Relaxed structures from a DFT study of one H2O molecule in hydrogenated amorphous silicon carbide (SiC:H) with 42% H (modelled as Si40C44H60)

They can include metastable forms, forms that only their symmetry keeps from distorting, and reference structures, such as a clean host or a free molecule. Many lattices were held, and may come from another functional. Learned potentials proposed many of the starting structures, and made any amorphous part.

A cell of the film with one added H2O (44 C, 62 H, 1 O and 40 Si atoms), relaxed in r2SCAN+rVV10:
147
Lattice="11.5108 0.0147 0.3365 0.017 11.3964 0.351 0.337 0.3487 11.2962" pbc="T T T"
C 2.86 0.762 0.276
H 0.656 6.477 0.271
H 7.396 1.235 0.372
Si 1.098 1.453 0.433
H 10.19 3.814 0.445
H 6.634 8.06 0.54
H 8.897 6.191 0.612
C 4.505 3.454 0.697
C 8.007 0.487 0.927
C 11.128 0.321 1.005
Si 10.324 8.074 0.964
H 3.666 4.048 1.085
H 5.34 10.133 1.11
Si 9.585 1.475 1.236
H 6.862 5.42 1.435
C 9.41 6.568 1.507
H 5.047 3.046 1.556
Si 1.66 8.915 1.699
H 10.162 5.806 1.763
C 1.041 2.523 1.982
H 1.782 3.335 2.012
C 5.242 10.505 2.137
H 1.928 5.704 2.197
Si 6.721 0.144 2.298
H 4.71 6.72 2.288
Si 3.563 11.423 2.251
H 11.569 3.009 2.444
H 7.737 4.28 2.443
H 6.676 8.442 2.384
C 11.214 8.901 2.438
H 6.212 1.533 2.528
C 7.139 5.202 2.477
H 9.626 1.986 2.638
Si 2.316 7.053 2.698
H 8.259 8.993 2.785
Si 8.271 6.642 2.945
C 2.748 9.868 2.919
Si 11.008 10.682 2.866
H 6.221 4.989 3.017
H 3.757 2.26 3.094
C 4.176 7.203 3.118
C 7.456 8.318 3.142
Si 4.415 9.115 3.214
C 3.336 1.264 3.273
H 9.627 10.863 3.365
Si 1.488 1.472 3.538
H 11.386 4.963 3.812
C 0.627 11.175 4.014
H 3.822 0.868 4.173
C 1.223 7.73 4.182
Si 10.863 8.094 4.208
H 4.099 4.799 4.305
H 1.875 5.075 4.297
C 7.292 11.005 4.373
C 9.367 6.643 4.464
Si 1.795 9.701 4.487
H 8.331 11.306 4.511
H 0.611 3.423 4.631
H 6.675 0.235 4.701
Si 4.501 6.191 4.699
Si 6.911 9.201 4.735
H 8.538 3.71 4.759
H 6.447 4.781 4.941
Si 10.445 5.243 4.939
C 1.222 2.617 5.049
H 10 2.761 5.024
C 5.064 9.264 4.952
H 9.777 0.44 5.079
H 2.212 3.08 5.184
Si 1.586 6.213 5.194
C 9.48 3.676 5.323
C 6.26 5.765 5.387
H 4.79 8.301 5.412
H 4.519 0.352 5.82
Si 7.968 6.575 5.82
C 10.58 9.169 5.772
Si 10.999 11.047 5.761
C 3.182 6.613 6.071
C 7.556 8.316 6.287
H 5.954 5.508 6.415
C 11.476 5.929 6.402
C 2.512 9.829 6.388
Si 4.396 10.276 6.362
H 8.255 11.48 6.527
Si 0.592 2.142 6.771
H 3.406 5.881 6.864
Si 9.064 9.153 6.901
Si 11.384 7.793 6.984
Si 2.301 8.057 6.989
C 11.541 0.358 7.059
Si 9.171 3.781 7.156
C 8.429 5.532 7.397
C 8.471 10.903 7.429
H 5.385 7.147 7.546
H 8.135 2.819 7.634
Si 0.265 4.923 7.61
H 1.721 4.614 7.713
H 7.421 5.239 7.747
Si 6.381 8.226 7.751
H 3.8 0.422 7.92
H 6.381 1.052 7.934
C 5.492 9.861 7.873
Si 1.531 10.796 7.85
C 10.808 3.349 8.01
C 10.004 8.082 8.229
Si 6.883 11.044 8.429
Si 9.975 11.405 8.415
C 2.855 0.33 8.472
H 4.393 3.337 8.506
Si 2.179 2.084 8.581
Si 8.874 6.724 8.782
C 2.705 7.809 8.799
H 4.863 9.839 8.774
H 3.772 8.028 8.927
H 2.565 6.727 8.953
H 11.514 5.784 9.135
C 3.575 3.186 9.225
C 7.332 7.657 9.294
Si 10.414 9.438 9.438
C 0.647 10.064 9.397
H 3.152 4.174 9.456
C 9.932 0.891 9.673
Si 10.685 2.611 9.769
H 6.632 6.961 9.787
C 0.917 2.028 9.92
H 9.365 5.955 9.961
Si 1.675 8.704 10.092
C 7.244 10.663 10.206
H 5.59 1.771 10.439
H 3.947 6.781 10.395
H 4.787 10.93 10.449
H 11.472 6.977 10.494
Si 7.709 8.902 10.648
Si 3.348 11.169 10.595
Si 4.313 2.445 10.818
H 6.388 11.033 10.772
Si 11.595 11.702 10.768
C 0.498 7.555 10.91
O 4.552 6.871 11.146
C 9.508 9.41 11.103
Si 8.796 11.23 11.051
H 8.906 3.671 11.22
C 9.944 3.327 11.334
C 2.744 9.556 11.308
H 5.55 4.446 11.456
H 3.666 8.969 11.476
H 4.556 6.004 11.575

A cell of the film with one added H2O (44 C, 62 H, 1 O and 40 Si atoms), relaxed in r2SCAN+rVV10:
147
Lattice="11.5108 0.0147 0.3365 0.017 11.3964 0.351 0.337 0.3487 11.2962" pbc="T T T"
C 2.852 0.803 0.243
H 0.645 6.491 0.239
H 7.388 1.252 0.334
Si 1.086 1.478 0.403
C 4.118 3.763 0.539
H 6.594 8.087 0.489
H 3.182 4.328 0.61
H 8.877 6.211 0.572
C 8 0.504 0.887
Si 10.315 8.086 0.932
C 11.121 0.339 0.97
H 5.326 10.154 1.061
Si 9.578 1.492 1.201
H 6.859 5.316 1.458
C 9.398 6.577 1.467
H 4.497 3.592 1.552
H 10.15 5.808 1.706
Si 1.657 8.932 1.665
C 1.023 2.54 1.957
H 1.761 3.354 1.99
C 5.232 10.517 2.091
Si 6.719 0.138 2.249
H 1.885 5.725 2.172
H 4.686 6.701 2.239
Si 3.554 11.445 2.212
H 11.55 3.019 2.426
H 6.624 8.377 2.357
C 11.207 8.918 2.402
H 6.195 1.536 2.475
H 7.833 4.246 2.45
C 7.187 5.135 2.491
H 9.612 2 2.604
Si 2.294 7.066 2.671
H 8.204 8.968 2.704
Si 11.005 10.698 2.831
Si 8.273 6.623 2.917
C 2.741 9.887 2.883
H 3.749 2.279 3.069
H 6.307 4.883 3.077
C 4.162 7.214 3.062
C 7.424 8.286 3.098
C 3.329 1.28 3.238
Si 4.406 9.127 3.168
H 9.625 10.878 3.327
Si 1.478 1.488 3.504
H 11.387 4.979 3.787
C 0.623 11.188 3.981
H 3.802 0.875 4.141
H 6.016 2.243 4.151
C 1.216 7.749 4.151
Si 10.855 8.108 4.176
H 4.098 4.819 4.256
H 1.872 5.096 4.265
C 7.295 10.987 4.316
C 9.372 6.663 4.431
Si 1.789 9.711 4.454
H 8.335 11.286 4.457
H 0.614 3.44 4.599
H 6.693 0.206 4.662
Si 4.502 6.205 4.652
Si 6.903 9.19 4.688
H 8.519 3.72 4.754
Si 10.443 5.258 4.912
C 5.056 9.274 4.908
H 9.773 0.452 5.041
C 1.221 2.631 5.017
O 6.1 2.637 5.035
H 9.991 2.778 4.987
H 6.404 4.791 5.005
H 2.213 3.088 5.154
Si 1.583 6.231 5.166
C 9.476 3.694 5.291
C 6.249 5.816 5.36
H 4.771 8.312 5.367
H 5.653 2.018 5.63
C 10.576 9.183 5.74
Si 10.995 11.06 5.726
H 4.511 0.362 5.776
Si 7.963 6.592 5.782
C 3.183 6.629 6.032
C 7.554 8.334 6.25
Si 4.388 10.279 6.322
H 5.933 5.637 6.403
C 11.476 5.947 6.376
C 2.509 9.837 6.356
H 8.261 11.511 6.49
Si 0.585 2.155 6.736
H 3.414 5.892 6.818
Si 9.059 9.173 6.866
C 11.538 0.368 7.024
Si 11.383 7.809 6.958
Si 2.315 8.063 6.975
Si 9.164 3.791 7.12
C 8.421 5.545 7.359
C 8.468 10.928 7.391
H 5.36 7.188 7.507
H 8.133 2.83 7.608
Si 0.257 4.939 7.585
H 1.713 4.637 7.705
H 7.412 5.247 7.701
Si 6.371 8.25 7.706
C 5.49 9.888 7.832
Si 1.523 10.803 7.817
H 3.788 0.431 7.883
H 6.375 1.079 7.895
C 10.804 3.363 7.975
C 9.993 8.1 8.198
C 2.843 0.335 8.434
H 4.475 3.079 8.382
Si 6.881 11.068 8.387
Si 9.973 11.421 8.381
Si 2.175 2.092 8.536
Si 8.863 6.737 8.743
H 4.854 9.86 8.728
C 2.714 7.812 8.784
H 2.56 6.738 8.969
H 3.78 7.998 8.962
C 3.642 3.13 9.098
H 11.484 5.795 9.108
H 3.36 4.187 9.196
C 7.314 7.673 9.255
Si 10.407 9.453 9.408
C 0.643 10.078 9.372
C 9.932 0.907 9.639
Si 10.683 2.63 9.733
H 6.627 6.954 9.734
C 0.917 2.054 9.885
H 9.342 5.975 9.93
Si 1.684 8.717 10.06
C 7.24 10.685 10.163
Si 11.579 0.326 10.383
H 4.794 11.004 10.41
H 11.48 7.006 10.453
H 5.631 1.968 10.648
Si 7.697 8.924 10.607
Si 3.349 11.208 10.56
H 6.388 11.06 10.73
Si 4.263 2.554 10.811
C 0.496 7.578 10.882
Si 8.794 11.247 11.013
C 9.493 9.423 11.072
H 8.899 3.684 11.181
C 9.937 3.342 11.297
H 5.182 4.75 11.315
C 2.762 9.576 11.273
H 3.693 9 11.439
H 10.516 4.18 11.707

A cell of the film with one added H2O (44 C, 62 H, 1 O and 40 Si atoms), relaxed in r2SCAN+rVV10:
147
Lattice="11.5108 0.0147 0.3365 0.017 11.3964 0.351 0.337 0.3487 11.2962" pbc="T T T"
C 2.883 0.823 0.299
H 0.719 6.464 0.312
H 7.42 1.21 0.397
Si 1.106 1.447 0.476
H 10.224 3.79 0.475
H 6.645 8.039 0.573
H 8.923 6.189 0.662
C 11.152 0.296 1.03
C 8.037 0.467 0.952
H 2.911 4.334 1
Si 10.385 8.058 0.999
H 5.378 10.141 1.135
Si 9.613 1.452 1.262
C 9.475 6.557 1.538
H 6.882 5.204 1.694
Si 1.719 8.906 1.731
H 10.221 5.779 1.765
C 1.013 2.479 2.049
H 1.728 3.307 2.097
O 4.834 3.704 2.053
C 5.276 10.507 2.164
Si 6.768 0.116 2.327
H 5.546 3.075 2.253
H 1.925 5.695 2.281
H 4.745 6.67 2.319
Si 3.593 11.441 2.272
H 8.161 4.259 2.439
H 11.529 2.93 2.53
H 6.665 8.289 2.451
C 11.269 8.88 2.475
H 6.281 1.515 2.586
C 7.416 5.042 2.639
H 9.637 1.953 2.667
Si 2.346 7.04 2.746
H 8.231 8.936 2.759
H 4.645 4.152 2.896
C 2.79 9.863 2.947
Si 11.045 10.657 2.896
Si 8.383 6.599 3.009
H 3.747 2.227 3.137
C 4.219 7.184 3.141
C 7.478 8.24 3.181
Si 4.455 9.113 3.238
C 3.343 1.23 3.326
H 6.702 4.651 3.351
H 9.66 10.824 3.388
Si 1.499 1.431 3.58
H 11.457 4.947 3.869
C 0.655 11.134 4.053
H 3.824 0.826 4.224
C 1.277 7.713 4.23
Si 10.921 8.075 4.257
H 4.15 4.8 4.376
H 1.939 5.053 4.358
C 7.339 10.962 4.395
C 9.457 6.641 4.525
Si 1.841 9.678 4.522
H 8.376 11.267 4.54
H 6.717 0.185 4.725
H 0.654 3.4 4.665
Si 4.558 6.203 4.743
H 8.593 3.723 4.787
Si 6.954 9.16 4.765
H 10.041 2.751 5.05
Si 10.518 5.227 4.995
C 5.105 9.246 4.981
H 9.808 0.4 5.109
C 1.245 2.581 5.086
H 6.447 4.736 5.136
H 2.244 3.021 5.231
Si 1.645 6.197 5.247
C 9.53 3.668 5.358
H 4.814 8.287 5.441
C 6.3 5.772 5.459
C 10.626 9.136 5.823
Si 11.03 11.008 5.798
H 4.568 0.336 5.854
Si 8.03 6.557 5.863
C 3.243 6.6 6.116
C 7.598 8.291 6.327
C 2.555 9.802 6.419
Si 4.437 10.259 6.395
H 5.984 5.645 6.507
C 11.545 5.903 6.465
H 8.298 11.449 6.563
Si 0.61 2.1 6.797
H 3.474 5.863 6.902
Si 9.108 9.124 6.945
Si 11.438 7.767 7.043
C 11.568 0.315 7.091
Si 2.369 8.036 7.053
Si 9.214 3.757 7.189
C 8.474 5.507 7.436
C 8.51 10.873 7.467
H 5.408 7.147 7.597
H 8.172 2.794 7.652
Si 0.313 4.888 7.672
H 1.767 4.575 7.821
H 7.465 5.21 7.778
Si 6.418 8.211 7.789
H 3.803 0.364 7.937
C 5.534 9.847 7.909
Si 1.554 10.747 7.882
H 6.442 1.035 7.983
C 10.844 3.319 8.04
C 10.043 8.053 8.277
H 4.611 2.422 8.35
Si 6.927 11.021 8.467
Si 10.012 11.372 8.454
Si 2.213 2.022 8.556
H 3.849 3.975 8.746
Si 8.914 6.695 8.827
H 4.896 9.82 8.803
C 2.881 11.656 8.844
C 3.823 2.898 8.944
C 2.779 7.79 8.858
H 3.846 7.972 9.031
H 2.622 6.718 9.051
H 11.524 5.739 9.196
C 7.364 7.629 9.336
C 0.681 10.034 9.444
Si 10.451 9.409 9.487
C 9.975 0.866 9.706
Si 10.728 2.589 9.798
H 6.679 6.909 9.814
C 0.969 2.022 9.942
H 9.39 5.929 10.011
Si 1.754 8.7 10.135
C 7.288 10.634 10.242
H 11.566 6.984 10.519
H 4.848 11.061 10.47
Si 3.397 11.219 10.628
H 2.391 4.565 10.736
Si 7.748 8.877 10.691
Si 4.072 2.744 10.829
H 4.058 5.155 10.811
H 6.434 11.007 10.809
Si 11.643 11.684 10.796
C 0.573 7.554 10.955
H 5.533 2.639 11.125
Si 8.84 11.205 11.085
H 8.943 3.648 11.24
C 3.354 4.432 11.248
C 9.543 9.383 11.152
C 2.829 9.574 11.344
C 9.98 3.303 11.361
H 3.762 9.002 11.509

A cell of the film with one added H2O (44 C, 62 H, 1 O and 40 Si atoms), relaxed in r2SCAN+rVV10:
147
Lattice="11.2553 -0.079 0.1815 -0.0796 11.4437 -0.0946 0.1815 -0.0948 11.2771" pbc="T T T"
Si 0.402 6.781 0.042
C 0.794 2.997 0.055
H 6.089 7.762 0.099
C 6.626 2.821 0.372
C 2.013 5.91 0.363
C 1.694 0.093 0.607
H 9.589 5.565 0.574
H 1.771 8.852 0.684
H 3.259 3.57 0.877
Si 7.901 1.585 1.004
Si 1.918 4.191 0.99
H 2.691 6.474 1.015
H 4.331 10.05 1.006
C 9.373 2.81 1.09
H 4.46 1.681 1.212
H 6.395 3.509 1.199
Si 8.834 7.985 1.161
Si 11.017 11.254 1.203
H 7.663 5.758 1.354
Si 11.012 2.046 1.567
C 10.693 7.641 1.554
C 8.036 9.683 1.624
H 8.992 3.67 1.656
H 6.971 9.433 1.753
H 11.215 8.534 1.906
C 7.817 6.633 2
C 4.195 1.409 2.236
Si 2.375 0.738 2.26
H 6.822 6.998 2.273
H 10.677 6.955 2.416
H 5.399 10.362 2.535
C 7.404 0.954 2.773
C 0.875 1.858 2.828
H 4.025 4.185 2.769
C 1.486 4.637 2.787
H 0.436 4.984 2.763
H 8.303 6.289 2.921
C 10.44 10.801 2.985
Si 8.501 10.888 3.034
Si 5.548 0.347 3.05
H 2.088 5.512 3.057
H 4.332 8.566 3.073
O 3.942 7.703 3.275
Si 4.295 2.885 3.425
H 8.564 3.411 3.535
H 4.632 7.235 3.772
H 9.663 8.154 3.826
H 2.125 10.069 3.786
C 2.026 11.16 3.763
Si 1.442 3.181 3.92
Si 0.373 0.508 4.006
Si 7.547 2.416 3.953
Si 10.154 9.459 4.338
C 5.868 3.121 4.357
H 6.062 5.892 4.356
H 6.971 8.214 4.631
C 2.998 2.46 4.705
C 5.032 0.324 4.878
C 8.639 10.402 4.872
Si 3.155 0.58 5.125
H 9.798 4.694 5.108
H 3.288 5.436 5.133
H 5.219 10.784 5.171
Si 5.728 4.754 5.264
H 0.877 8.572 5.357
Si 5.862 1.795 5.725
C 7.809 1.859 5.727
Si 0.096 3.088 5.748
Si 7.617 9.08 5.665
H 10.217 6.644 5.802
C 11.204 9.006 5.831
C 10.968 1.078 5.929
C 3.944 4.981 5.891
Si 9.105 0.492 6.099
C 9.889 4.164 6.063
H 0.231 9.986 6.204
Si 3.238 3.288 6.333
H 4.417 8.313 6.538
Si 8.278 3.455 6.646
H 4.003 5.701 6.712
H 6.231 10.963 6.651
C 6.816 4.75 6.798
H 10.161 4.922 6.805
Si 10.211 7.705 6.837
C 6.564 9.954 6.838
C 2.573 0.26 6.945
H 2.51 8.986 6.914
C 1.472 3.08 7.101
C 8.408 8.104 7.135
C 4.785 2.368 7.175
Si 1.029 1.224 7.277
H 2.796 7.135 7.51
Si 5.243 8.995 7.568
Si 7.303 6.498 7.732
H 0.18 6.1 7.849
C 8.773 0.046 7.896
Si 2.632 10.094 7.876
H 8.658 2.943 7.986
H 1.252 3.619 8.032
Si 3.977 0.875 8.065
Si 5.782 3.696 8.094
Si 7.875 9.851 8.121
H 7.925 0.692 8.191
H 2.369 5.733 8.427
C 10.973 6.957 8.402
H 10.48 9.783 8.435
C 4.397 10.487 8.409
H 9.587 0.34 8.548
C 2.724 6.771 8.543
C 5.923 7.527 8.633
H 8.4 4.483 8.728
H 6.762 2.916 8.889
C 0.499 0.857 9.067
C 8.204 5.503 9.05
H 3.021 2.674 9.178
C 4.818 4.701 9.35
Si 4.464 6.538 9.309
Si 1.198 7.696 9.257
H 10.843 1.357 9.44
C 1.595 9.556 9.375
H 3.844 4.228 9.508
Si 11.262 10.451 9.508
C 3.308 1.709 9.619
H 10.157 3.069 9.585
Si 9.682 6.352 9.691
H 7.571 5.42 9.948
C 7.168 9.953 9.928
Si 5.356 10.587 10.017
H 9.286 8.61 10.087
Si 7.007 8.115 10.17
H 4.116 1.953 10.315
H 5.35 4.527 10.298
H 5.564 0.562 10.499
Si 1.71 1.374 10.501
C 8.81 7.742 10.54
H 2.653 5.791 10.655
H 4.374 6.912 10.731
H 7.298 3.309 10.863
Si 10.589 3.523 10.935
C 10.499 5.356 11.036
Si 2.433 9.856 11.078
C 10.271 10.351 11.076
H 5.872 2.35 11.243
H 4.475 8.615 11.17
C 4.288 9.693 11.242
H 10.423 9.288 11.293
Si 8.383 10.658 11.294

A cell of the film with one added H2O (44 C, 62 H, 1 O and 40 Si atoms), relaxed in r2SCAN+rVV10:
147
Lattice="11.2553 -0.079 0.1815 -0.0796 11.4437 -0.0946 0.1815 -0.0948 11.2771" pbc="T T T"
Si 0.399 6.773 0.035
C 0.788 2.989 0.054
H 6.093 7.761 0.102
C 2.007 5.886 0.34
C 6.625 2.817 0.374
C 1.694 0.091 0.613
H 9.584 5.562 0.574
H 1.775 8.855 0.679
H 3.263 3.559 0.865
Si 7.898 1.581 1.009
Si 1.919 4.171 0.983
H 2.72 6.439 0.961
H 4.347 9.993 1.007
C 9.371 2.807 1.09
H 4.458 1.678 1.214
H 6.396 3.507 1.201
Si 8.827 7.982 1.159
Si 11.017 11.252 1.21
H 7.605 5.784 1.324
Si 11.007 2.042 1.571
C 10.692 7.634 1.554
C 8.038 9.679 1.627
H 8.988 3.667 1.657
H 6.974 9.43 1.764
H 11.196 8.535 1.913
C 7.822 6.623 1.998
C 4.195 1.408 2.239
Si 2.377 0.738 2.269
H 6.858 7.003 2.349
H 10.647 6.947 2.414
H 2.375 8.297 2.413
H 5.399 10.362 2.529
C 7.407 0.953 2.777
C 0.87 1.858 2.83
H 4.038 4.18 2.758
C 1.516 4.626 2.782
H 0.485 5.029 2.771
H 8.346 6.223 2.875
H 2.182 5.452 3.049
C 10.443 10.8 2.992
Si 8.502 10.886 3.039
Si 5.547 0.338 3.05
H 1.422 7.382 3.167
O 2.247 7.876 3.278
Si 4.301 2.885 3.426
H 8.568 3.409 3.538
H 9.695 8.153 3.84
H 2.12 10.083 3.822
C 2.024 11.172 3.776
Si 1.445 3.176 3.922
Si 0.374 0.513 4.012
Si 7.548 2.414 3.955
C 5.871 3.12 4.36
H 6.076 5.893 4.353
Si 10.162 9.468 4.353
H 6.987 8.2 4.631
C 3.002 2.467 4.707
C 5.033 0.325 4.88
C 8.64 10.401 4.875
Si 3.159 0.589 5.128
H 9.794 4.699 5.105
H 3.306 5.455 5.138
H 5.211 10.781 5.169
Si 5.736 4.764 5.257
H 0.893 8.639 5.398
Si 5.863 1.795 5.726
C 7.811 1.86 5.73
Si 0.096 3.095 5.75
Si 7.617 9.072 5.663
H 10.248 6.657 5.8
C 10.967 1.086 5.933
C 3.953 4.986 5.895
C 11.199 9.035 5.861
Si 9.104 0.493 6.102
C 9.889 4.171 6.06
H 0.185 10.023 6.241
Si 3.242 3.298 6.334
H 4.408 8.313 6.547
Si 8.28 3.457 6.646
H 6.232 10.956 6.646
H 4.021 5.705 6.716
C 6.819 4.749 6.799
H 10.158 4.931 6.801
Si 10.217 7.713 6.843
C 6.565 9.947 6.837
C 2.573 0.265 6.949
H 2.507 8.989 6.918
C 1.473 3.085 7.102
C 8.411 8.099 7.137
C 4.786 2.369 7.176
Si 1.029 1.229 7.279
H 2.802 7.142 7.513
Si 5.242 8.993 7.569
Si 7.304 6.493 7.732
C 8.773 0.043 7.898
H 0.182 6.101 7.851
Si 2.633 10.099 7.876
H 8.667 2.945 7.985
H 1.252 3.626 8.032
Si 3.979 0.878 8.066
Si 5.787 3.694 8.092
Si 7.876 9.847 8.12
H 7.925 0.688 8.193
H 2.37 5.736 8.418
C 10.975 6.957 8.406
H 10.473 9.775 8.449
C 4.398 10.489 8.413
H 9.587 0.337 8.55
C 2.726 6.773 8.543
C 5.924 7.524 8.635
H 8.398 4.479 8.733
H 6.765 2.913 8.889
C 0.498 0.855 9.068
C 8.203 5.5 9.054
H 3.019 2.673 9.182
C 4.82 4.696 9.349
Si 4.466 6.532 9.307
Si 1.2 7.697 9.256
H 10.843 1.356 9.443
C 1.595 9.557 9.379
H 3.847 4.221 9.504
Si 11.26 10.451 9.514
C 3.308 1.708 9.623
H 10.154 3.067 9.584
Si 9.68 6.35 9.691
C 7.169 9.951 9.929
H 7.57 5.42 9.952
Si 5.358 10.586 10.019
H 9.286 8.609 10.087
Si 7.007 8.114 10.169
H 4.114 1.952 10.32
H 5.35 4.523 10.297
H 5.561 0.558 10.513
Si 1.709 1.37 10.501
C 8.81 7.741 10.54
H 2.619 5.751 10.619
H 4.374 6.9 10.732
H 7.296 3.304 10.864
Si 10.584 3.517 10.935
C 10.496 5.351 11.037
H 4.463 8.602 11.118
Si 2.439 9.868 11.07
C 10.272 10.349 11.083
H 5.869 2.348 11.247
C 4.289 9.679 11.236
H 10.422 9.286 11.295
Si 8.382 10.655 11.298

A cell of the film with one added H2O (44 C, 62 H, 1 O and 40 Si atoms), relaxed in r2SCAN+rVV10:
147
Lattice="11.2553 -0.079 0.1815 -0.0796 11.4437 -0.0946 0.1815 -0.0948 11.2771" pbc="T T T"
C 0.793 2.987 0.041
Si 0.398 6.776 0.041
H 6.083 7.766 0.108
C 2.009 5.893 0.33
C 6.631 2.819 0.368
C 1.695 0.09 0.603
H 9.589 5.557 0.582
H 1.752 8.848 0.677
H 3.274 3.566 0.834
Si 7.906 1.586 1.005
Si 1.927 4.173 0.962
H 2.707 6.455 0.959
H 4.327 9.948 1.011
C 9.378 2.809 1.088
H 4.462 1.683 1.203
H 6.394 3.506 1.195
Si 8.834 7.986 1.169
Si 11.018 11.253 1.206
H 7.604 5.792 1.329
Si 11.017 2.044 1.565
C 10.696 7.638 1.557
C 8.04 9.683 1.63
H 8.996 3.669 1.654
H 6.976 9.433 1.765
H 11.218 8.531 1.907
C 7.825 6.628 2.006
C 4.2 1.412 2.228
Si 2.382 0.738 2.256
H 6.863 7.009 2.361
H 10.681 6.952 2.418
H 5.408 10.369 2.508
C 1.5 4.615 2.746
H 0.447 4.958 2.726
C 7.414 0.957 2.772
C 0.882 1.854 2.823
H 4.041 4.184 2.752
H 8.352 6.222 2.879
Si 5.553 0.343 3.036
H 2.087 5.488 3.04
C 10.443 10.8 2.991
Si 8.502 10.892 3.037
Si 4.309 2.888 3.416
H 8.582 3.409 3.536
H 9.682 8.152 3.84
H 2.133 10.073 3.787
C 2.031 11.163 3.762
Si 1.452 3.186 3.907
Si 0.379 0.512 4.005
Si 7.561 2.415 3.951
Si 10.151 9.466 4.349
C 5.884 3.116 4.35
H 6.111 5.885 4.352
C 3.01 2.466 4.696
H 6.975 8.209 4.654
C 5.041 0.323 4.866
C 8.635 10.407 4.876
Si 3.166 0.586 5.117
H 9.8 4.701 5.106
H 3.363 5.406 5.095
H 5.222 10.778 5.152
Si 5.767 4.755 5.254
O 1.328 6.142 5.349
H 0.37 6.322 5.385
H 0.866 8.616 5.427
Si 5.873 1.79 5.716
C 7.821 1.863 5.727
Si 0.114 3.099 5.736
Si 7.604 9.094 5.675
H 10.116 6.694 5.833
C 10.975 1.085 5.927
C 3.994 4.972 5.879
C 11.179 9.038 5.865
Si 9.112 0.497 6.102
C 9.903 4.171 6.06
H 0.173 10.031 6.234
Si 3.261 3.292 6.322
H 1.603 6.044 6.272
H 4.412 8.317 6.546
Si 8.294 3.456 6.647
H 4.043 5.718 6.678
H 6.204 10.975 6.658
C 6.839 4.747 6.799
H 10.16 4.925 6.812
C 6.55 9.971 6.846
C 2.58 0.262 6.938
Si 10.175 7.759 6.881
H 2.506 8.991 6.91
C 1.488 3.085 7.091
C 4.799 2.358 7.168
C 8.383 8.131 7.167
Si 1.036 1.229 7.267
H 2.829 7.182 7.523
Si 5.236 9 7.577
Si 7.296 6.5 7.743
C 8.771 0.054 7.901
H 0.135 6.092 7.862
Si 2.628 10.099 7.874
H 8.683 2.948 7.987
H 1.266 3.619 8.026
Si 3.982 0.875 8.061
Si 5.795 3.689 8.083
Si 7.855 9.871 8.134
H 7.929 0.711 8.189
H 2.375 5.741 8.396
C 10.954 6.962 8.411
H 10.462 9.777 8.447
C 4.389 10.488 8.421
C 2.722 6.779 8.539
H 9.585 0.344 8.555
C 5.915 7.529 8.64
H 8.382 4.483 8.747
H 6.77 2.914 8.888
C 0.501 0.854 9.056
C 8.19 5.505 9.067
H 3.013 2.671 9.169
C 4.811 4.69 9.328
Si 4.465 6.527 9.308
Si 1.19 7.698 9.259
H 10.849 1.362 9.429
C 1.586 9.555 9.371
H 3.831 4.221 9.455
Si 11.255 10.454 9.508
C 3.308 1.709 9.611
H 10.152 3.071 9.58
Si 9.666 6.353 9.707
C 7.158 9.96 9.938
H 7.556 5.429 9.965
Si 5.341 10.583 10.034
H 9.279 8.612 10.094
Si 7 8.122 10.179
H 4.113 1.96 10.307
H 5.317 4.5 10.286
H 5.535 0.552 10.537
Si 1.711 1.366 10.491
C 8.802 7.747 10.55
H 2.626 5.773 10.611
H 4.377 6.88 10.735
H 7.305 3.31 10.862
Si 10.587 3.518 10.931
C 10.494 5.353 11.038
H 4.442 8.583 11.098
Si 2.425 9.852 11.075
C 10.269 10.352 11.078
H 5.88 2.346 11.235
C 4.274 9.658 11.234
H 10.422 9.289 11.291
Si 8.38 10.66 11.301
